Relaxed surfaces of Zn2CuInS4 (I-4)

Miller indices refer to the conventional cell with roughly a = 5.5 Å, c = 11.0 Å. A slab's termination, or an adsorbate's site, needn't be the most stable one. Unless it was free, the lattice is the bulk crystal's, which may come from another functional.

A (110) slab with O added as an adsorbate (Cu4In4OS16Zn8), relaxed in r2SCAN with the first 20 atoms held:
33
Lattice="7.7288 0 0 0 10.9066 0 0 0 22.0688" pbc="T T F"
S 0.464 9.716 5.905
S 5.671 4.248 6.015
Cu 6.659 8.412 6.634
Zn 1.435 8.059 6.902
Zn 4.14 5.096 7.436
In 7.293 5.075 7.599
S 1.95 6.074 7.585
S 1.954 1.581 7.777
Zn 0.164 0.059 7.897
S 6.078 1.458 7.895
S 5.599 7.034 7.87
In 4.004 0.493 8.409
S 3.883 4.017 9.698
S 0.019 9.47 9.698
Zn 1.932 2.727 9.784
Cu 5.797 2.727 9.784
Cu 1.932 8.18 9.784
Zn 5.797 8.18 9.784
S 7.71 4.017 9.871
S 3.846 9.47 9.871
S 1.89 7.079 11.74
S 2.055 1.406 11.815
In 3.993 5.47 11.762
Zn 7.612 5.495 11.814
S 5.88 7.034 11.811
In 0.222 10.632 11.875
Zn 3.663 10.626 11.876
S 5.725 0.699 12.472
S 1.976 8.856 12.927
Zn 5.784 3.003 12.994
Cu 2.158 3.439 13.025
O 4.074 3.87 13.047
S 0.045 4.023 13.522

A (110) slab with S added as an adsorbate (Cu4In4S17Zn8), relaxed in r2SCAN with the first 20 atoms held:
33
Lattice="7.7288 0 0 0 10.9066 0 0 0 22.0688" pbc="T T F"
S 0.464 9.716 5.905
S 5.671 4.248 6.015
Cu 6.659 8.412 6.634
Zn 1.435 8.059 6.902
Zn 4.14 5.096 7.436
In 7.293 5.075 7.599
S 1.95 6.074 7.585
S 1.954 1.581 7.777
Zn 0.164 0.059 7.897
S 6.078 1.458 7.895
S 5.599 7.034 7.87
In 4.004 0.493 8.409
S 3.883 4.017 9.698
S 0.019 9.47 9.698
Zn 1.932 2.727 9.784
Cu 5.797 2.727 9.784
Cu 1.932 8.18 9.784
Zn 5.797 8.18 9.784
S 7.71 4.017 9.871
S 3.846 9.47 9.871
S 1.868 7.052 11.713
S 2.027 1.337 11.779
In 3.985 5.488 11.782
Zn 7.563 5.457 11.828
S 5.884 7.045 11.794
In 0.216 10.54 11.909
Zn 3.661 10.574 11.908
S 5.734 0.536 12.618
S 1.976 8.795 12.937
Zn 5.857 2.806 13.096
Cu 1.947 3.195 13.078
S 3.944 3.934 13.645
S 7.695 4.012 13.556

A (110) slab with O added as an adsorbate (Cu4In4OS16Zn8), relaxed in HSE06+D4 with the first 20 atoms held:
33
Lattice="7.7288 0 0 0 10.9066 0 0 0 22.0688" pbc="T T F"
S 0.464 9.716 5.905
S 5.671 4.248 6.015
Cu 6.659 8.412 6.634
Zn 1.435 8.059 6.902
Zn 4.14 5.096 7.436
In 7.293 5.075 7.599
S 1.95 6.074 7.585
S 1.954 1.581 7.777
Zn 0.164 0.059 7.897
S 6.078 1.458 7.895
S 5.599 7.034 7.87
In 4.004 0.493 8.409
S 3.883 4.017 9.698
S 0.019 9.47 9.698
Zn 1.932 2.727 9.784
Cu 5.797 2.727 9.784
Cu 1.932 8.18 9.784
Zn 5.797 8.18 9.784
S 7.71 4.017 9.871
S 3.846 9.47 9.871
In 4.02 5.473 11.729
S 1.905 7.063 11.739
S 2.058 1.371 11.785
Zn 7.611 5.497 11.803
S 5.876 7.042 11.807
In 0.232 10.631 11.844
Zn 3.686 10.618 11.874
S 5.756 0.7 12.427
S 1.965 8.83 12.902
Zn 5.791 3.012 13.003
O 4.091 3.885 13
Cu 2.16 3.428 13.053
S 0.038 4.032 13.519

A (110) slab with S added as an adsorbate (Cu4In4S17Zn8), relaxed in HSE06+D4 with the first 20 atoms held:
33
Lattice="7.7288 0 0 0 10.9066 0 0 0 22.0688" pbc="T T F"
S 0.464 9.716 5.905
S 5.671 4.248 6.015
Cu 6.659 8.412 6.634
Zn 1.435 8.059 6.902
Zn 4.14 5.096 7.436
In 7.293 5.075 7.599
S 1.95 6.074 7.585
S 1.954 1.581 7.777
Zn 0.164 0.059 7.897
S 6.078 1.458 7.895
S 5.599 7.034 7.87
In 4.004 0.493 8.409
S 3.883 4.017 9.698
S 0.019 9.47 9.698
Zn 1.932 2.727 9.784
Cu 5.797 2.727 9.784
Cu 1.932 8.18 9.784
Zn 5.797 8.18 9.784
S 7.71 4.017 9.871
S 3.846 9.47 9.871
S 2.039 1.292 11.742
S 1.874 7.042 11.715
In 3.994 5.49 11.751
Zn 7.563 5.462 11.813
S 5.871 7.046 11.788
In 0.231 10.529 11.884
Zn 3.692 10.553 11.911
S 5.771 0.53 12.585
S 1.967 8.776 12.916
Zn 5.87 2.807 13.092
Cu 1.934 3.149 13.065
S 7.695 4.024 13.547
S 3.948 3.938 13.596
